Relaxed point defects in VIn3O6 (Ia-3)

Each is one defect in a periodic cell, named by the atoms that it adds and removes. Nearby atoms may have rearranged, and its site needn't be the most stable one. Unless it was free, the lattice is the bulk crystal's, which may come from another functional.

One V vacancy (In24O48V7, net moment 1 μB), relaxed in r2SCAN+U:
79
Lattice="0 0 -9.9844 0 9.9844 0 9.9844 0 0" pbc="T T T"
In 7.496 0.358 -9.957
In 2.515 4.656 -9.965
In 7.556 5.338 -9.981
In 4.973 2.476 -9.648
In 0.027 7.495 -9.626
O 3.721 0.918 -9.073
O 0.912 3.721 -9.066
O 8.412 8.791 -8.85
O 6.861 3.722 -8.759
O 1.653 6.273 -8.791
O 6.209 6.588 -8.788
O 8.852 1.618 -8.737
O 4.074 4.081 -8.714
O 3.767 8.116 -8.714
O 1.247 8.852 -8.366
O 6.273 1.193 -8.332
O 8.81 6.2 -8.336
In 4.656 0.019 -7.469
V 7.488 2.496 -7.488
In 0.336 4.973 -7.508
In 5.364 5.019 -7.481
V 2.496 7.488 -7.488
V 7.488 7.488 -7.488
In 9.612 9.957 -7.495
O 8.704 3.8 -6.645
O 3.745 6.125 -6.61
O 6.167 8.776 -6.641
O 0.918 0.911 -6.263
O 1.225 6.861 -6.263
O 8.116 1.271 -6.218
O 6.125 3.374 -6.24
O 8.767 8.389 -6.189
O 3.34 8.704 -6.185
O 6.564 6.186 -6.126
O 4.081 1.271 -5.91
O 1.271 4.074 -5.904
In 4.965 7.481 -5.35
In 0.019 2.516 -5.328
In 2.477 0.336 -5.011
In 7.481 4.634 -5.019
In 2.503 5.365 -4.966
In 7.421 9.639 -4.996
In 5.019 2.504 -4.62
In 0.004 7.555 -4.646
O 3.373 3.745 -3.859
O 8.39 6.204 -3.861
O 6.589 1.199 -3.775
O 8.775 3.343 -3.818
O 3.858 6.565 -3.799
O 6.122 8.391 -3.779
O 1.648 8.81 -3.784
O 1.193 1.653 -3.711
O 6.184 3.859 -3.421
O 1.197 6.209 -3.397
O 8.771 8.853 -3.397
O 3.722 1.226 -3.124
In 9.638 4.988 -2.564
In 0.358 0.027 -2.489
V 2.496 2.496 -2.496
V 7.488 2.496 -2.496
In 4.634 4.965 -2.503
V 2.496 7.488 -2.496
V 7.488 7.488 -2.496
In 5.338 0.004 -2.429
O 1.27 3.766 -1.868
O 8.792 1.133 -1.571
O 6.206 6.124 -1.595
O 3.795 8.768 -1.595
O 3.799 3.339 -1.281
O 6.201 1.649 -1.174
O 8.388 3.794 -1.217
O 3.344 6.166 -1.208
O 8.854 6.586 -1.213
O 1.134 8.411 -1.194
O 1.619 1.247 -1.133
O 6.587 8.772 -1.131
In 9.958 2.488 -0.372
In 4.989 7.421 -0.346
In 2.489 9.612 -0.027
